Relaxed point defects in KYCdTe3 (Cmcm)

Each is one defect in a periodic cell, named by the atoms that it adds and removes. Nearby atoms may have rearranged, and its site needn't be the most stable one. Unless it was free, the lattice is the bulk crystal's, which may come from another functional.

Ba in place of one K atom (BaCd8K7Te24Y8, charge -1), relaxed in r2SCAN:
48
Lattice="-6.7348 7.9167 0 -11.2247 -7.9167 0 2.2449 7.9167 11.8294" pbc="T T T"
Y -4.359 0.005 0.32
Te -8.876 5.669 0.364
Te -15.638 -2.067 0.614
Te -11.193 -2.044 0.611
Te -6.706 -2.067 0.696
Cd -11.223 -0.512 2.943
Te -13.48 1.25 2.945
Te -8.995 1.261 2.943
Ba -11.192 4.116 2.933
K -2.2 4.059 2.943
K -6.813 4.375 2.926
Cd -9.519 7.097 2.923
Cd -4.534 7.427 2.944
Te -6.971 8.888 2.935
K -9.118 -3.983 2.951
Cd -6.604 -0.389 2.951
Te -4.755 1.743 2.986
Te -13.429 5.867 5.212
Te -11.183 -2.041 5.277
Te -4.42 5.858 5.278
Te -8.884 5.696 5.478
Y -4.374 0.033 5.59
Y -8.938 0.034 5.89
Y -6.738 7.837 5.902
Y -2.239 7.914 5.967
Te -11.21 2.08 6.525
Te -6.686 2.054 6.481
Te -2.179 2.06 6.492
Te -4.503 9.973 6.513
Te -8.928 -1.216 8.793
Cd -6.696 0.567 8.821
K -8.932 3.888 8.789
K -4.454 3.87 8.756
Te -11.192 6.731 8.821
Cd -8.956 8.467 8.833
Cd -11.199 0.528 8.883
Te -6.688 6.721 8.911
Te -2.219 6.72 8.89
Cd -4.438 8.489 8.892
K -6.68 11.796 8.938
K -13.418 3.862 8.981
Te -11.143 2.039 11.224
Te -6.736 2.051 11.201
Te -8.949 10 11.201
Te -4.406 9.94 11.255
Y -11.21 7.918 11.752
Y -6.682 7.94 11.826
Y -4.486 15.734 11.806

Ba in place of one K atom (BaCd16K15Te48Y16, charge +1), relaxed in r2SCAN:
96
Lattice="8.9798 0 -11.8294 -8.9798 0 -11.8294 0 15.8334 0" pbc="T T T"
Te 0.005 5.865 -23.049
Te 0.003 1.209 -20.7
Cd 0.004 7.363 -20.7
Ba -0.002 11.952 -20.701
Te 0.003 5.863 -18.351
Te -2.216 13.709 -18.398
Te 2.219 13.707 -18.397
Y 0.002 -0.001 -17.729
Y -2.25 7.923 -17.729
Y 2.257 7.922 -17.728
Te 0.005 10.017 -17.157
Te -2.251 2.043 -17.135
Te 2.26 2.039 -17.134
Te -4.482 10.002 -17.137
Te 4.493 10 -17.139
Cd -2.245 0.538 -14.781
Cd 2.249 0.537 -14.778
K -4.486 3.875 -14.789
K 0.002 3.874 -14.775
K 4.493 3.876 -14.787
Te -2.238 6.727 -14.794
Te 2.245 6.727 -14.791
Cd -4.486 8.488 -14.788
Cd 0.004 8.489 -14.793
Cd 4.494 8.488 -14.789
K -2.245 11.787 -14.77
K 2.252 11.787 -14.769
Te -4.488 14.605 -14.786
Te 0.002 14.612 -14.791
Te 4.493 14.604 -14.785
Te -6.721 2.039 -12.437
Te 6.727 2.041 -12.435
Te -2.248 2.05 -12.437
Te 2.252 2.051 -12.435
Te -4.488 10 -12.438
Te 0.004 10 -12.449
Te 4.497 10.001 -12.441
Y -6.722 7.922 -11.848
Y -2.238 7.93 -11.835
Y 2.246 7.931 -11.834
Y 6.731 7.924 -11.847
Y -4.469 15.808 -11.829
Y 0.001 15.817 -11.829
Y 4.474 15.81 -11.828
Te -4.487 5.855 -11.222
Te 0.004 5.854 -11.229
Te 4.496 5.858 -11.223
Te -6.761 13.707 -11.174
Te -2.238 13.739 -11.221
Te 2.241 13.741 -11.222
Te 6.767 13.709 -11.172
Te -4.472 1.192 -8.87
Te 0.002 1.188 -8.873
Te 4.476 1.196 -8.87
K -6.724 4.045 -8.873
K -2.231 4.041 -8.873
K 2.238 4.044 -8.874
K 6.733 4.042 -8.873
Cd 0.004 7.348 -8.872
Cd -4.451 7.36 -8.876
Cd 4.46 7.364 -8.877
Te -6.717 9.134 -8.873
Te -2.224 9.126 -8.874
Te 2.231 9.128 -8.875
Te 6.729 9.141 -8.873
K -4.407 11.938 -8.872
K 0.002 11.95 -8.873
K 4.411 11.945 -8.872
Cd -6.718 15.309 -8.87
Cd -2.233 15.252 -8.871
Cd 2.238 15.255 -8.872
Cd 6.723 15.316 -8.87
Te -4.488 5.858 -6.53
Te 0.004 5.853 -6.516
Te 4.492 5.86 -6.53
Te -2.239 13.739 -6.521
Te 2.24 13.743 -6.521
Y -2.238 7.93 -5.913
Y 2.245 7.932 -5.914
Y -4.469 15.808 -5.912
Y 0.001 15.817 -5.914
Y 4.475 15.811 -5.913
Te -2.247 2.05 -5.306
Te 2.251 2.051 -5.307
Te 0.004 10.004 -5.299
Cd -2.245 0.538 -2.961
Cd 2.248 0.538 -2.964
K 0.002 3.874 -2.969
Te -2.238 6.727 -2.955
Te 2.244 6.728 -2.956
Cd 0.004 8.491 -2.955
K -2.245 11.787 -2.977
K 2.252 11.787 -2.977
Te 0.001 14.612 -2.95
Te 0.004 10.017 -0.59
Y 0.003 0 -0.012

Ba in place of one K atom (BaCd16K15Te48Y16, atomic moments summing to 0.5 μB), relaxed in r2SCAN:
96
Lattice="8.9798 0 -11.8294 -8.9798 0 -11.8294 0 15.8334 0" pbc="T T T"
Y -0.001 15.802 -23.635
Te 0.004 5.861 -23.055
Te 0.002 1.263 -20.708
Cd 0 7.357 -20.7
Te -2.229 9.161 -20.704
Te 2.228 9.161 -20.704
Ba 0.004 12.026 -20.719
Cd -2.219 15.33 -20.712
Cd 2.218 15.317 -20.71
Te -2.249 13.713 -18.41
Te 2.24 13.704 -18.408
Te 0 5.859 -18.344
Y -4.479 15.818 -17.751
Y -0.001 15.809 -17.781
Y 4.475 15.813 -17.751
Y -2.244 7.933 -17.735
Y 2.249 7.931 -17.737
Te -2.248 2.056 -17.138
Te 2.25 2.055 -17.138
Te -4.483 10.01 -17.135
Te 0.004 10.023 -17.147
Te 4.489 10.009 -17.137
Cd -2.237 0.539 -14.797
Cd 2.235 0.54 -14.796
K -0.001 3.845 -14.796
K -4.49 3.852 -14.789
K 4.492 3.851 -14.788
Te -2.241 6.727 -14.794
Te 2.244 6.729 -14.792
Cd -4.488 8.491 -14.789
Cd 0.002 8.493 -14.789
Cd 4.492 8.492 -14.789
K -2.247 11.811 -14.77
K 2.249 11.811 -14.77
Te -4.49 14.613 -14.795
Te -0.001 14.603 -14.809
Te 4.487 14.611 -14.795
Te -2.251 2.046 -12.447
Te -6.731 2.052 -12.449
Te 2.246 2.05 -12.448
Te 6.73 2.054 -12.448
Te -4.491 10.006 -12.44
Te 0.003 10.009 -12.446
Te 4.497 10.007 -12.44
Y -6.729 7.929 -11.839
Y -2.24 7.935 -11.835
Y 2.247 7.937 -11.833
Y 6.737 7.931 -11.84
Y -4.506 15.812 -11.838
Y -0.001 15.816 -11.847
Y 4.503 15.816 -11.838
Te -4.489 5.865 -11.215
Te 0.004 5.859 -11.226
Te 4.497 5.867 -11.212
Te -6.734 13.7 -11.179
Te -2.24 13.748 -11.227
Te 2.239 13.75 -11.225
Te 6.728 13.708 -11.18
Te -4.486 1.188 -8.879
Te -0.003 1.195 -8.878
Te 4.483 1.194 -8.879
K -6.714 4.043 -8.873
K -2.242 4.023 -8.872
K 2.24 4.03 -8.872
K 6.722 4.043 -8.873
Cd -4.479 7.392 -8.877
Cd 0.005 7.358 -8.872
Cd 4.478 7.392 -8.877
Te -2.228 9.134 -8.876
Te 2.233 9.141 -8.875
K -4.421 11.962 -8.872
K 0 11.981 -8.877
K 4.416 11.97 -8.875
Cd -2.239 15.261 -8.878
Cd 2.236 15.265 -8.879
Te -4.491 5.87 -6.539
Te 0.002 5.857 -6.518
Te 4.494 5.871 -6.539
Te -2.243 13.747 -6.53
Te 2.239 13.75 -6.531
Y -2.241 7.937 -5.914
Y 2.246 7.938 -5.915
Y -0.002 15.817 -5.91
Te -2.251 2.047 -5.307
Te 2.247 2.051 -5.309
Te 0.005 10.011 -5.302
Cd -2.238 0.536 -2.958
Cd 2.236 0.538 -2.961
K -0.002 3.842 -2.951
Te -2.24 6.729 -2.956
Te 2.243 6.729 -2.955
Cd 0.002 8.495 -2.959
K -2.248 11.811 -2.975
K 2.253 11.809 -2.976
Te 0 14.602 -2.952
Te 0.003 10.023 -0.598
